Relaxed structures from a DFT study of Mn on Hf's site in HfSiO4 (I41/amd)

They can include metastable forms and reference structures, such as a clean host or a free molecule. Learned potentials proposed many of the starting structures, and made any amorphous part.

A periodic cell (Hf29MnO120Si30, net moment 3 μB), relaxed in HSE06:
180
Lattice="9.8859 3.2953 8.9375 3.2953 -9.8859 -8.9375 -3.2953 9.8859 -8.9375" pbc="T T T"
O 0 1.227 -15.986
Si 0.002 0.02 -14.903
O 1.217 -3.294 -14.493
O 1.217 0.013 -13.827
Hf 3.301 0.019 -13.424
Si 0.001 3.277 -13.395
O 3.297 -2.077 -13.036
O 3.309 2.073 -12.988
O -0.001 2.071 -12.309
O 0 4.491 -12.321
Si 3.295 -3.296 -12.013
Hf 0.002 -0.003 -11.916
Si 3.298 3.284 -11.913
O 2.088 -0.057 -11.512
O 4.51 -0.054 -11.513
O -2.087 6.598 -11.488
O 2.129 -3.296 -10.861
O 4.461 -3.295 -10.862
O 2.087 3.265 -10.835
O 4.507 3.269 -10.832
Si 3.292 -6.492 -10.435
Si 3.299 -0.099 -10.435
Hf -0.008 3.288 -10.428
Hf 6.59 3.295 -10.423
O 6.586 -1.211 -10.016
O 0.003 1.202 -10.01
O 6.586 1.211 -10.014
O -0.001 5.371 -10.016
O 3.293 -5.216 -9.394
Mn 3.296 -3.296 -9.364
O 3.297 -1.376 -9.393
O 3.294 -7.69 -9.347
O 3.296 1.098 -9.347
O 3.302 5.353 -9.347
Si 0 6.59 -8.955
Hf 3.297 -9.835 -8.937
Si 0.005 -0.01 -8.934
Si 6.582 0 -8.936
Hf 3.293 3.244 -8.937
O 1.333 -3.298 -8.588
O 5.257 -3.294 -8.589
O 1.203 3.275 -8.532
O 5.378 3.284 -8.523
O 7.803 3.306 -8.523
O 5.374 -6.574 -7.859
O 1.216 -0.018 -7.859
O 5.371 -0.01 -7.86
O 7.795 0.004 -7.859
O -1.213 6.592 -7.875
O 1.213 6.588 -7.875
Si 6.455 -3.292 -7.474
Si -0.012 3.282 -7.459
Hf 3.306 6.571 -7.454
Hf 3.296 -6.521 -7.412
Hf 3.295 -0.071 -7.412
Si 6.59 3.295 -7.445
O 3.295 2.067 -7.048
O 9.89 2.099 -7.04
O 3.291 4.491 -7.04
O 3.296 -4.589 -6.877
O 3.294 -2.003 -6.877
O 6.519 -4.501 -6.385
O 6.516 -2.083 -6.386
O -0.012 2.074 -6.378
O 6.594 2.082 -6.369
O -0.005 4.5 -6.391
O 6.586 4.508 -6.369
O 0.005 8.68 -6.391
Hf 6.583 -6.579 -5.962
Si 3.295 -3.296 -5.951
Hf 0.008 -0.013 -5.962
Hf 6.58 -0.004 -5.957
Si 3.293 3.275 -5.966
Hf 0 6.59 -6.016
Hf 6.6 6.594 -5.957
O 2.078 6.588 -5.556
O 4.519 -6.645 -5.517
O 8.674 0.001 -5.544
O 2.072 0.053 -5.517
O 4.517 0.053 -5.516
O 8.663 6.537 -5.517
O 4.506 6.589 -5.544
O 8.655 -3.288 -4.888
O 2.078 3.281 -4.89
O 4.502 3.291 -4.882
O 8.679 3.299 -4.882
O 2.095 9.887 -4.894
O 2.088 -3.297 -4.838
O 4.502 -3.295 -4.838
Hf 6.563 -3.297 -4.47
Si 3.294 0.017 -4.457
Si 9.892 -0.001 -4.475
Hf -0.006 3.276 -4.487
Hf 6.59 3.295 -4.468
Si 3.289 6.591 -4.475
O 6.596 -5.386 -4.051
O 6.602 -1.213 -4.053
O -0.014 1.222 -4.05
O -0.003 5.371 -4.098
O 6.578 7.803 -4.053
O 6.609 1.214 -4.043
O 6.572 5.376 -4.043
O 9.883 -5.379 -3.394
O 3.294 -1.197 -3.384
O 9.909 -1.208 -3.389
O 3.296 1.223 -3.372
O 9.912 1.203 -3.388
O 3.269 5.387 -3.388
O 3.272 7.798 -3.389
Hf 3.295 -3.296 -2.987
Hf 9.878 -3.298 -2.983
Si -0.003 0.01 -2.975
Si 6.598 -0.003 -2.975
Hf 3.293 3.297 -2.978
Si 6.583 6.593 -2.975
Hf 3.303 9.888 -2.983
O 5.382 -3.303 -2.551
O 7.807 -3.303 -2.562
O 11.966 -3.242 -2.576
O 5.376 3.297 -2.563
O 7.804 3.293 -2.563
O 1.207 3.351 -2.575
O 5.374 9.893 -2.562
O 1.208 0.029 -1.897
O 5.392 -0.004 -1.894
O 7.812 -0.008 -1.89
O 5.369 6.598 -1.89
O 7.788 6.594 -1.894
Si 6.598 -3.315 -1.483
Hf 3.303 0.007 -1.491
Hf 9.869 -0.004 -1.473
Si 6.59 3.295 -1.488
Hf 3.312 6.594 -1.474
Si 6.583 9.905 -1.483
O 9.89 -4.507 -1.077
O 3.296 -2.077 -1.078
O 9.89 -2.086 -1.079
O 3.291 2.093 -1.073
O 9.89 2.076 -1.078
O 3.291 4.514 -1.078
O 6.608 -2.098 -0.407
O 6.6 2.08 -0.412
O 6.58 4.51 -0.412
O 6.573 8.688 -0.407
O 6.584 11.123 -0.41
Si 9.895 -3.296 0.002
Hf 6.616 -0.008 0.012
Si 3.29 3.304 0.003
Hf 6.565 6.598 0.012
O 2.091 0.02 0.406
O 4.526 0.006 0.41
O 8.762 -0.005 0.415
O 4.419 6.594 0.415
O 8.655 6.583 0.41
O 8.681 -3.3 1.078
O 11.105 -3.286 1.077
O 4.506 3.301 1.076
O 8.675 3.289 1.076
Si 3.307 0.012 1.479
Si 10.021 -0.004 1.464
Hf 6.59 3.295 1.488
Hf 6.579 9.904 1.484
O 6.611 -1.217 1.896
O 6.615 1.205 1.895
O 6.566 5.384 1.895
O 6.57 7.807 1.896
O 9.96 -1.213 2.552
O 3.307 1.22 2.56
O 9.957 1.205 2.553
Si 6.611 -0.006 2.975
Si 6.57 6.596 2.975
O 5.378 3.295 3.389
O 7.803 3.294 3.389
O 7.821 -0.008 4.05
O 7.79 6.588 4.044
Hf 9.913 0.001 4.467
Si 6.59 3.295 4.466
O 9.88 2.09 4.887
O 6.593 2.083 5.543
O 8.674 3.32 7.043

A periodic cell (Hf29MnO120Si30, charge -1, net moment 4 μB), relaxed in HSE06:
180
Lattice="9.8859 3.2953 8.9375 3.2953 -9.8859 -8.9375 -3.2953 9.8859 -8.9375" pbc="T T T"
O 0.003 1.231 -15.985
Si 0.002 0.023 -14.902
O 1.204 -3.291 -14.492
O 1.215 0.015 -13.824
Hf 3.299 -0.01 -13.412
Si -0.001 3.28 -13.396
O 3.296 -2.085 -13.046
O 3.306 2.064 -12.983
O -0.001 2.073 -12.311
O 0 4.494 -12.32
Si 3.295 -3.296 -11.964
Hf 0.002 -0.01 -11.914
Si 3.295 3.277 -11.912
O 2.086 -0.066 -11.499
O 4.507 -0.064 -11.499
O -2.086 6.6 -11.486
O 2.051 -3.296 -10.949
O 4.538 -3.295 -10.948
O 2.084 3.268 -10.834
O 4.506 3.272 -10.833
Si 3.293 -6.482 -10.414
Si 3.297 -0.109 -10.414
Hf -0.012 3.288 -10.427
Hf 6.59 3.295 -10.424
O 6.596 -1.206 -10.021
O 0.001 1.206 -10.008
O 6.585 1.215 -10.012
O -0.002 5.373 -10.011
O 3.295 -7.712 -9.353
O 3.295 1.121 -9.353
O 3.294 -5.255 -9.329
O 3.296 -1.336 -9.329
O 3.3 5.351 -9.347
Mn 3.295 -3.296 -9.126
Hf 3.299 -9.835 -8.936
Si 6.585 -0.001 -8.938
Hf 3.291 3.244 -8.936
Si 0 6.59 -8.942
O 1.264 -3.296 -8.575
O 5.327 -3.296 -8.575
O 1.204 3.277 -8.529
O 5.377 3.284 -8.523
O 7.803 3.306 -8.523
O 5.381 -6.581 -7.855
O 1.208 -0.01 -7.855
O 5.378 -0.007 -7.857
O 7.799 0.004 -7.864
O -1.215 6.594 -7.869
O 1.214 6.586 -7.869
Si 6.511 -3.297 -7.469
Si -0.013 3.284 -7.456
Hf 3.296 -6.52 -7.428
Hf 3.294 -0.071 -7.428
Si 6.59 3.295 -7.446
Hf 3.301 6.573 -7.449
O 3.291 2.064 -7.048
O 9.889 2.102 -7.038
O 3.292 4.488 -7.038
O 3.296 -4.574 -6.889
O 3.294 -2.018 -6.889
O 6.547 -4.506 -6.374
O 6.546 -2.088 -6.376
O -0.013 2.078 -6.375
O 6.597 2.082 -6.371
O -0.006 4.502 -6.391
O 6.584 4.508 -6.371
O 0.005 8.678 -6.391
Hf 6.583 -6.588 -5.956
Hf 0.006 -0.004 -5.956
Hf 6.582 -0.007 -5.959
Si 3.293 3.271 -5.965
Hf 0 6.59 -5.978
Hf 6.598 6.597 -5.959
Si 3.295 -3.296 -5.94
O 8.668 0.002 -5.557
O 2.09 6.585 -5.555
O 4.512 6.588 -5.557
O 4.518 -6.634 -5.518
O 2.072 0.042 -5.518
O 4.517 0.04 -5.519
O 8.664 6.549 -5.519
O 8.661 -3.301 -4.889
O 2.08 3.279 -4.886
O 4.506 3.278 -4.887
O 8.674 3.312 -4.887
O 2.091 9.888 -4.887
O 2.085 -3.296 -4.836
O 4.504 -3.296 -4.836
Hf 6.573 -3.301 -4.469
Si 3.295 0.014 -4.459
Si 9.877 0.001 -4.476
Hf -0.004 3.305 -4.474
Hf 6.59 3.295 -4.469
Si 3.303 6.589 -4.476
O 6.602 -1.216 -4.052
O -0.001 5.38 -4.109
O 6.578 7.806 -4.052
O 6.592 -5.392 -4.047
O -0.011 1.23 -4.045
O 6.609 1.212 -4.048
O 6.571 5.378 -4.048
O 9.884 -5.379 -3.391
O 3.295 -1.2 -3.383
O 9.863 -1.219 -3.411
O 3.295 1.221 -3.374
O 9.863 1.218 -3.409
O 3.316 5.372 -3.409
O 3.317 7.809 -3.411
Hf 3.295 -3.296 -2.979
Hf 9.882 -3.289 -2.981
Si -0.001 0.017 -2.974
Si 6.607 -0.003 -2.974
Hf 3.292 3.304 -2.977
Si 6.573 6.593 -2.974
Hf 3.298 9.878 -2.981
O 7.804 -3.312 -2.563
O 11.968 -3.233 -2.562
O 5.378 3.29 -2.566
O 7.802 3.3 -2.566
O 1.208 3.36 -2.561
O 5.376 9.901 -2.563
O 5.38 -3.305 -2.549
O 1.211 0.026 -1.896
O 5.391 -0.004 -1.901
O 7.815 -0.008 -1.891
O 5.366 6.597 -1.891
O 7.789 6.594 -1.901
Si 6.597 -3.317 -1.482
Hf 3.306 0.006 -1.489
Hf 9.924 -0.003 -1.485
Si 6.59 3.295 -1.489
Hf 3.256 6.592 -1.485
Si 6.583 9.907 -1.482
O 9.891 -4.511 -1.074
O 3.297 -2.079 -1.073
O 9.879 -2.09 -1.083
O 3.293 2.088 -1.07
O 9.878 2.083 -1.081
O 3.303 4.506 -1.081
O 6.602 -2.1 -0.408
O 6.597 2.081 -0.413
O 6.584 4.508 -0.413
O 6.578 8.69 -0.408
O 6.585 11.125 -0.41
Si 9.891 -3.295 0
Hf 6.623 -0.008 0.001
Si 3.294 3.302 0.003
Si 9.886 3.287 0.003
Hf 6.558 6.598 0.001
O 2.091 0.018 0.409
O 4.523 0.006 0.408
O 8.712 -0.001 0.425
O 4.468 6.591 0.425
O 8.658 6.584 0.408
O 8.677 -3.3 1.074
O 11.098 -3.289 1.08
O 4.509 3.299 1.077
O 8.671 3.291 1.077
Si 3.307 0.01 1.481
Si 9.965 0 1.469
Hf 6.59 3.295 1.489
Hf 6.584 9.902 1.488
O 6.601 -1.217 1.9
O 6.601 1.21 1.9
O 6.58 5.38 1.9
O 6.58 7.806 1.9
O 9.93 -1.209 2.561
O 3.307 1.217 2.563
O 9.929 1.209 2.563
Si 6.602 -0.003 2.976
Si 6.578 6.593 2.976
O 5.377 3.295 3.394
O 7.803 3.295 3.394
O 7.815 0.004 4.049
O 7.794 6.588 4.05
Hf 9.903 0.004 4.469
Si 6.59 3.295 4.47
O 9.883 2.095 4.89
O 6.591 2.082 5.546
O 8.674 3.318 7.042

A periodic cell (Hf29MnO120Si30, charge -2, net moment 5 μB), relaxed in HSE06:
180
Lattice="9.8859 3.2953 8.9375 3.2953 -9.8859 -8.9375 -3.2953 9.8859 -8.9375" pbc="T T T"
O 0 1.221 -15.985
Si -0.002 0.019 -14.902
O 1.205 -3.292 -14.484
O 1.212 0.01 -13.826
Hf 3.295 -0.01 -13.403
Si -0.002 3.285 -13.407
O 3.295 -2.083 -13.03
O 3.305 2.082 -12.987
O 0 2.079 -12.318
O -0.004 4.5 -12.329
Si 3.295 -3.296 -11.928
Hf 0.004 -0.007 -11.917
Si 3.296 3.297 -11.916
O 2.085 0 -11.512
O 4.505 -0.002 -11.511
O -2.083 6.592 -11.49
O 2.012 -3.295 -10.982
O 4.578 -3.297 -10.982
O 2.08 3.309 -10.846
O 4.512 3.312 -10.845
Si 3.295 -6.592 -10.418
Si 3.295 0 -10.418
Hf -0.004 3.293 -10.432
Hf 6.59 3.295 -10.429
O 6.604 -1.199 -10.024
O 0.001 1.217 -10.007
O 6.586 1.218 -10.011
O -0.003 5.376 -10.011
O 3.294 -7.848 -9.389
O 3.296 1.256 -9.389
O 3.296 -5.433 -9.317
O 3.294 -1.158 -9.317
O 3.298 5.376 -9.345
Hf 3.296 -9.876 -8.932
Mn 3.295 -3.296 -8.937
Si 6.591 0.001 -8.939
Hf 3.294 3.285 -8.933
Si 0 6.59 -8.937
O 1.158 -3.297 -8.558
O 5.433 -3.294 -8.558
O 1.209 3.295 -8.526
O 5.379 3.297 -8.523
O 7.801 3.293 -8.523
O 5.391 -6.605 -7.851
O 1.199 0.014 -7.851
O 5.391 0.014 -7.852
O 7.808 -0.002 -7.868
O -1.214 6.593 -7.864
O 1.214 6.587 -7.864
Hf 3.295 -6.533 -7.469
Si 6.591 -3.296 -7.457
Hf 3.295 -0.059 -7.469
Si -0.004 3.291 -7.452
Si 6.59 3.295 -7.446
Hf 3.297 6.587 -7.443
O 3.294 2.074 -7.047
O 9.884 2.088 -7.028
O 3.297 4.502 -7.028
O 3.294 -4.579 -6.893
O 3.296 -2.013 -6.893
O 6.588 -4.506 -6.364
O 6.591 -2.086 -6.363
O -0.011 2.083 -6.372
O 6.601 2.084 -6.371
O -0.002 4.507 -6.385
O 6.58 4.506 -6.37
O 0.001 8.673 -6.385
Hf 6.581 -6.588 -5.956
Hf 0.009 -0.004 -5.956
Hf 6.584 -0.005 -5.958
Si 3.296 3.276 -5.965
Hf 0 6.59 -5.952
Hf 6.597 6.595 -5.958
Si 3.295 -3.296 -5.947
O 8.67 -0.001 -5.557
O 4.51 6.591 -5.557
O 4.52 -6.627 -5.522
O 2.071 0.035 -5.522
O 4.524 0.036 -5.521
O 2.09 6.587 -5.547
O 8.657 6.553 -5.521
O 8.673 -3.306 -4.888
O 2.083 3.284 -4.889
O 4.51 3.274 -4.888
O 8.671 3.316 -4.888
O 2.082 9.886 -4.883
O 2.082 -3.296 -4.845
O 4.508 -3.296 -4.845
Hf 6.581 -3.296 -4.472
Si 3.297 0.009 -4.47
Si 9.876 0.002 -4.468
Hf 0 3.304 -4.466
Hf 6.59 3.295 -4.469
Si 3.305 6.588 -4.468
O 6.59 -5.378 -4.054
O 0 5.377 -4.093
O 6.601 -1.212 -4.049
O -0.011 1.212 -4.05
O 6.611 1.214 -4.05
O 6.569 5.375 -4.05
O 6.58 7.802 -4.049
O 9.891 -5.378 -3.394
O 3.299 -1.205 -3.391
O 9.85 -1.225 -3.416
O 3.295 1.215 -3.381
O 9.849 1.228 -3.416
O 3.332 5.361 -3.416
O 3.331 7.815 -3.416
Hf 3.295 -3.296 -2.985
Hf 9.889 -3.286 -2.982
Si 6.61 0.001 -2.973
Hf 3.29 3.301 -2.98
Si 6.571 6.589 -2.973
Hf 3.292 9.876 -2.982
O 5.378 -3.298 -2.552
O 7.802 -3.306 -2.565
O 11.97 -3.294 -2.573
O 1.209 3.294 -2.574
O 5.379 3.284 -2.567
O 7.802 3.306 -2.567
O 5.378 9.896 -2.565
O 1.215 -0.014 -1.908
O 5.383 0.001 -1.91
O 7.812 -0.001 -1.891
O 5.369 6.591 -1.891
O 7.797 6.589 -1.91
Si 6.594 -3.3 -1.486
Hf 3.299 0.001 -1.494
Hf 9.944 0 -1.469
Si 6.59 3.295 -1.491
Hf 3.237 6.59 -1.469
Si 6.586 9.89 -1.486
O 9.89 -4.514 -1.074
O 3.298 -2.082 -1.073
O 9.872 -2.097 -1.087
O 3.294 2.077 -1.07
O 9.871 2.096 -1.086
O 3.31 4.494 -1.085
O 6.59 -2.086 -0.412
O 6.588 2.084 -0.415
O 6.593 4.506 -0.415
O 6.591 8.676 -0.412
O 6.587 11.099 -0.408
Si 9.885 -3.297 -0.001
Hf 6.6 -0.002 -0.005
Si 3.297 3.295 0.001
Si 9.884 3.295 0.001
Hf 6.58 6.592 -0.005
O 2.085 -0.001 0.412
O 4.509 0.003 0.408
O 8.672 6.587 0.408
O 8.629 0 0.451
O 4.552 6.589 0.451
O 8.668 -3.294 1.07
O 11.085 -3.31 1.085
O 4.514 3.3 1.074
O 8.667 3.29 1.073
Si 3.299 0.003 1.486
Si 9.885 0 1.48
Hf 6.59 3.295 1.491
Hf 6.589 9.889 1.494
O 6.576 -1.216 1.908
O 6.574 1.216 1.907
O 6.607 5.373 1.907
O 6.604 7.806 1.908
O 9.885 -1.21 2.574
O 3.305 1.212 2.565
O 9.888 1.21 2.573
Si 6.588 0 2.978
Si 6.592 6.589 2.978
O 5.377 3.3 3.394
O 7.803 3.29 3.394
O 7.803 0.01 4.049
O 7.803 6.59 4.054
Hf 9.895 0 4.466
Si 6.59 3.295 4.469
O 9.885 2.082 4.883
O 6.585 2.082 5.543
Si 9.885 3.293 5.96
O 8.669 3.278 7.03

A periodic cell (Hf29MnO120Si30, net moment 3 μB), relaxed in DD-r2SCAN (26.9% exact exchange):
180
Lattice="9.8282 3.2761 8.9057 3.2761 -9.8282 -8.9057 -3.2761 9.8282 -8.9057" pbc="T T T"
O 0.001 1.222 -15.925
Si 0.002 0.02 -14.85
O 1.211 -3.274 -14.437
O 1.212 0.014 -13.781
Hf 3.282 0.018 -13.376
Si 0 3.259 -13.348
O 3.278 -2.063 -12.983
O 3.29 2.059 -12.937
O -0.002 2.059 -12.269
O -0.001 4.468 -12.282
Si 3.276 -3.276 -11.967
Hf 0.002 -0.002 -11.873
Si 3.278 3.266 -11.871
O 2.074 -0.056 -11.466
O 4.485 -0.054 -11.467
O -2.073 6.559 -11.444
O 2.116 -3.276 -10.822
O 4.435 -3.276 -10.822
O 2.072 3.247 -10.8
O 4.482 3.251 -10.798
Si 3.272 -6.455 -10.397
Si 3.279 -0.098 -10.397
Hf -0.009 3.269 -10.391
Hf 6.552 3.276 -10.386
O 6.545 -1.205 -9.976
O 0.002 1.197 -9.971
O 6.548 1.206 -9.975
O -0.002 5.339 -9.976
O 3.274 -5.185 -9.361
O 3.278 -1.367 -9.361
O 3.275 -7.65 -9.318
Mn 3.276 -3.276 -9.324
O 3.277 1.097 -9.318
O 3.282 5.32 -9.319
Hf 3.279 -9.777 -8.906
Si 0.005 -0.009 -8.903
Si 6.543 0 -8.904
Hf 3.272 3.225 -8.906
Si -0.001 6.552 -8.922
O 1.337 -3.278 -8.55
O 5.214 -3.275 -8.55
O 1.196 3.256 -8.497
O 5.344 3.265 -8.489
O 7.759 3.287 -8.489
O 1.207 6.55 -7.851
O -1.208 6.554 -7.851
O 5.341 -6.537 -7.836
O 1.21 -0.015 -7.836
O 5.338 -0.008 -7.837
O 7.751 0.004 -7.835
Hf 3.276 -6.485 -7.388
Si 6.411 -3.272 -7.448
Hf 3.275 -0.067 -7.388
Si -0.014 3.263 -7.433
Si 6.552 3.276 -7.419
Hf 3.286 6.533 -7.428
O 3.274 2.054 -7.019
O 9.832 2.085 -7.01
O 3.271 4.467 -7.01
O 3.276 -4.561 -6.853
O 3.275 -1.992 -6.853
O 6.479 -4.477 -6.367
O 6.476 -2.069 -6.368
O -0.013 2.061 -6.359
O 6.556 2.069 -6.35
O -0.006 4.476 -6.372
O 6.548 4.483 -6.35
O 0.005 8.628 -6.372
Hf -0.001 6.552 -5.993
Hf 6.544 -6.541 -5.94
Si 3.276 -3.276 -5.93
Hf 0.007 -0.012 -5.94
Hf 6.542 -0.004 -5.936
Si 3.273 3.256 -5.945
Hf 6.561 6.556 -5.936
O 4.493 -6.605 -5.494
O 8.622 0.002 -5.52
O 2.058 0.053 -5.494
O 4.492 0.052 -5.494
O 8.611 6.5 -5.494
O 2.064 6.55 -5.532
O 4.481 6.55 -5.52
O 8.602 -3.268 -4.874
O 2.063 3.262 -4.876
O 4.477 3.272 -4.868
O 8.626 3.28 -4.868
O 2.082 9.83 -4.88
O 2.074 -3.277 -4.826
O 4.477 -3.275 -4.826
Hf 6.525 -3.278 -4.455
Si 9.834 0 -4.459
Hf -0.007 3.258 -4.471
Hf 6.552 3.276 -4.452
Si 3.269 6.552 -4.459
Si 3.275 0.017 -4.442
O -0.003 5.339 -4.078
O 6.557 -5.353 -4.033
O 6.564 -1.208 -4.035
O -0.015 1.217 -4.032
O 6.57 1.209 -4.025
O 6.533 5.343 -4.025
O 6.539 7.76 -4.035
O 9.825 -5.345 -3.387
O 3.276 -1.192 -3.376
O 9.853 -1.202 -3.381
O 3.277 1.217 -3.364
O 9.855 1.198 -3.38
O 3.248 5.354 -3.38
O 3.251 7.754 -3.381
Hf 3.276 -3.276 -2.977
Hf 9.82 -3.279 -2.973
Si -0.003 0.01 -2.965
Si 6.56 -0.003 -2.964
Hf 3.273 3.278 -2.968
Si 6.543 6.555 -2.964
Hf 3.283 9.83 -2.973
O 11.894 -3.222 -2.561
O 1.201 3.332 -2.561
O 5.348 -3.283 -2.538
O 7.763 -3.283 -2.549
O 5.343 3.278 -2.549
O 7.76 3.274 -2.549
O 5.341 9.835 -2.549
O 1.203 0.029 -1.895
O 5.36 -0.004 -1.891
O 7.77 -0.008 -1.888
O 5.334 6.56 -1.888
O 7.743 6.556 -1.891
Si 6.559 -3.295 -1.478
Hf 3.284 0.006 -1.486
Hf 9.815 -0.004 -1.469
Si 6.552 3.276 -1.482
Hf 3.289 6.556 -1.469
Si 6.545 9.847 -1.478
O 9.832 -4.482 -1.07
O 3.277 -2.063 -1.071
O 9.834 -2.071 -1.071
O 3.273 2.079 -1.066
O 9.834 2.062 -1.07
O 3.269 4.49 -1.07
O 6.569 -2.083 -0.41
O 6.562 2.066 -0.415
O 6.541 4.486 -0.415
O 6.534 8.635 -0.41
O 6.546 11.06 -0.413
Si 9.836 -3.277 0.002
Hf 6.581 -0.008 0.012
Si 3.27 3.285 0.003
Hf 6.522 6.56 0.012
O 2.079 0.019 0.408
O 4.503 0.006 0.413
O 8.714 -0.004 0.416
O 8.6 6.545 0.413
O 4.389 6.556 0.416
O 8.628 -3.28 1.07
O 11.042 -3.269 1.069
O 4.481 3.282 1.067
O 8.622 3.27 1.067
Si 3.289 0.012 1.473
Si 9.968 -0.004 1.458
Hf 6.552 3.276 1.483
Hf 6.541 9.847 1.478
O 6.573 -1.212 1.893
O 6.578 1.2 1.892
O 6.525 5.352 1.892
O 6.53 7.764 1.893
O 9.904 -1.207 2.538
O 3.288 1.215 2.547
O 9.901 1.2 2.539
Si 6.573 -0.006 2.964
Si 6.53 6.558 2.964
O 5.344 3.276 3.381
O 7.759 3.276 3.381
O 7.777 -0.008 4.032
O 7.746 6.551 4.025
Si 6.552 3.276 4.449
Hf 9.854 0.001 4.451
O 9.822 2.076 4.873
O 6.555 2.069 5.519
O 8.622 3.301 7.013

A periodic cell (Hf29MnO120Si30, charge -1, net moment 4 μB), relaxed in DD-r2SCAN (26.9% exact exchange):
180
Lattice="9.8282 3.2761 8.9057 3.2761 -9.8282 -8.9057 -3.2761 9.8282 -8.9057" pbc="T T T"
O 0.003 1.225 -15.925
Si 0.002 0.023 -14.849
O 1.199 -3.272 -14.437
O 1.21 0.015 -13.778
Hf 3.28 -0.01 -13.364
Si -0.001 3.262 -13.349
O 3.277 -2.071 -12.995
O 3.286 2.051 -12.933
O -0.001 2.06 -12.272
O -0.001 4.471 -12.281
Si 3.275 -3.276 -11.92
Hf 0.003 -0.009 -11.872
Si 3.275 3.259 -11.87
O 2.073 -0.065 -11.453
O 4.483 -0.063 -11.454
O -2.072 6.561 -11.442
O 2.039 -3.277 -10.911
O 4.512 -3.276 -10.911
O 2.069 3.25 -10.8
O 4.481 3.254 -10.799
Si 3.274 -6.445 -10.376
Si 3.278 -0.108 -10.376
Hf -0.012 3.27 -10.39
Hf 6.552 3.276 -10.388
O 6.558 -1.2 -9.981
O 0.001 1.202 -9.969
O 6.546 1.209 -9.973
O -0.003 5.341 -9.971
O 3.275 -7.672 -9.325
O 3.275 -5.225 -9.298
O 3.276 -1.328 -9.298
O 3.276 1.12 -9.325
O 3.28 5.318 -9.319
Mn 3.275 -3.276 -9.08
Hf 3.28 -9.778 -8.906
Si 6.547 0 -8.906
Hf 3.271 3.225 -8.906
Si -0.001 6.552 -8.911
O 1.264 -3.276 -8.54
O 5.287 -3.277 -8.539
O 1.197 3.258 -8.495
O 5.344 3.265 -8.489
O 7.759 3.287 -8.489
O 5.348 -6.544 -7.831
O 1.203 -0.008 -7.831
O 5.345 -0.005 -7.834
O 7.755 0.004 -7.84
O 1.209 6.548 -7.845
O -1.21 6.556 -7.845
Hf 3.276 -6.485 -7.404
Si 6.469 -3.277 -7.443
Hf 3.275 -0.067 -7.404
Si -0.014 3.266 -7.43
Si 6.552 3.276 -7.42
Hf 3.281 6.535 -7.423
O 3.272 2.05 -7.019
O 9.831 2.088 -7.009
O 3.272 4.464 -7.009
O 3.276 -4.545 -6.867
O 3.275 -2.007 -6.867
O 6.507 -4.481 -6.357
O 6.506 -2.073 -6.359
O -0.014 2.065 -6.356
O 6.558 2.069 -6.353
O -0.006 4.478 -6.372
O 6.545 4.483 -6.353
O 0.005 8.626 -6.372
Hf -0.001 6.552 -5.956
Hf 6.545 -6.549 -5.936
Si 3.276 -3.276 -5.92
Hf 0.006 -0.004 -5.936
Hf 6.544 -0.007 -5.938
Si 3.273 3.252 -5.944
Hf 6.559 6.558 -5.938
O 4.493 -6.594 -5.496
O 2.058 0.041 -5.496
O 4.492 0.04 -5.497
O 8.616 0.003 -5.534
O 2.076 6.547 -5.531
O 4.487 6.549 -5.534
O 8.611 6.512 -5.497
O 8.608 -3.281 -4.876
O 2.065 3.26 -4.873
O 4.481 3.259 -4.874
O 8.622 3.293 -4.874
O 2.077 9.83 -4.874
O 2.072 -3.276 -4.824
O 4.479 -3.276 -4.824
Hf 6.535 -3.281 -4.454
Si 9.82 0.001 -4.46
Hf -0.005 3.286 -4.458
Hf 6.552 3.276 -4.453
Si 3.283 6.551 -4.46
Si 3.276 0.014 -4.444
O -0.002 5.347 -4.089
O 6.554 -5.358 -4.03
O 6.564 -1.21 -4.034
O -0.011 1.225 -4.027
O 6.571 1.207 -4.03
O 6.532 5.345 -4.03
O 6.539 7.762 -4.034
O 9.827 -5.345 -3.384
O 3.276 -1.195 -3.376
O 9.805 -1.213 -3.403
O 3.276 1.215 -3.367
O 9.806 1.213 -3.401
O 3.297 5.339 -3.401
O 3.298 7.765 -3.403
Hf 3.276 -3.276 -2.969
Hf 9.825 -3.269 -2.971
Si 0 0.017 -2.964
Si 6.57 -0.003 -2.964
Hf 3.272 3.285 -2.967
Si 6.533 6.555 -2.964
Hf 3.278 9.821 -2.971
O 7.76 -3.292 -2.551
O 5.345 3.271 -2.553
O 7.758 3.281 -2.553
O 5.343 9.844 -2.551
O 5.347 -3.286 -2.537
O 11.897 -3.214 -2.548
O 1.202 3.34 -2.548
O 1.206 0.026 -1.894
O 5.359 -0.004 -1.899
O 7.772 -0.007 -1.888
O 5.332 6.559 -1.888
O 7.744 6.556 -1.899
Si 6.558 -3.297 -1.477
Hf 3.287 0.006 -1.484
Hf 9.868 -0.002 -1.481
Si 6.552 3.276 -1.484
Hf 3.235 6.554 -1.481
Si 6.545 9.849 -1.477
O 9.833 -4.486 -1.067
O 3.278 -2.065 -1.066
O 9.822 -2.076 -1.076
O 3.274 2.074 -1.063
O 9.82 2.07 -1.073
O 3.283 4.482 -1.073
O 6.564 -2.086 -0.411
O 6.559 2.068 -0.416
O 6.545 4.484 -0.416
O 6.54 8.638 -0.411
O 6.547 11.062 -0.413
Si 9.833 -3.276 -0.001
Hf 6.586 -0.008 0.001
Si 3.275 3.283 0.003
Si 9.828 3.269 0.003
Hf 6.518 6.56 0.001
O 2.078 0.018 0.411
O 4.499 0.006 0.41
O 8.663 -0.001 0.427
O 8.604 6.546 0.41
O 4.44 6.553 0.427
O 8.624 -3.28 1.065
O 11.035 -3.272 1.072
O 4.485 3.28 1.069
O 8.619 3.272 1.069
Si 3.289 0.01 1.475
Si 9.91 0.001 1.463
Hf 6.552 3.276 1.483
Hf 6.546 9.845 1.482
O 6.563 -1.211 1.897
O 6.563 1.205 1.896
O 6.541 5.347 1.896
O 6.541 7.763 1.897
O 9.874 -1.203 2.547
O 3.289 1.211 2.549
O 9.873 1.205 2.549
Si 6.564 -0.003 2.965
Si 6.539 6.555 2.965
O 5.344 3.276 3.385
O 7.759 3.276 3.385
O 7.771 0.005 4.03
O 7.75 6.55 4.032
Hf 9.844 0.005 4.452
Si 6.552 3.276 4.453
O 9.826 2.082 4.876
O 6.553 2.069 5.522
O 8.622 3.298 7.012
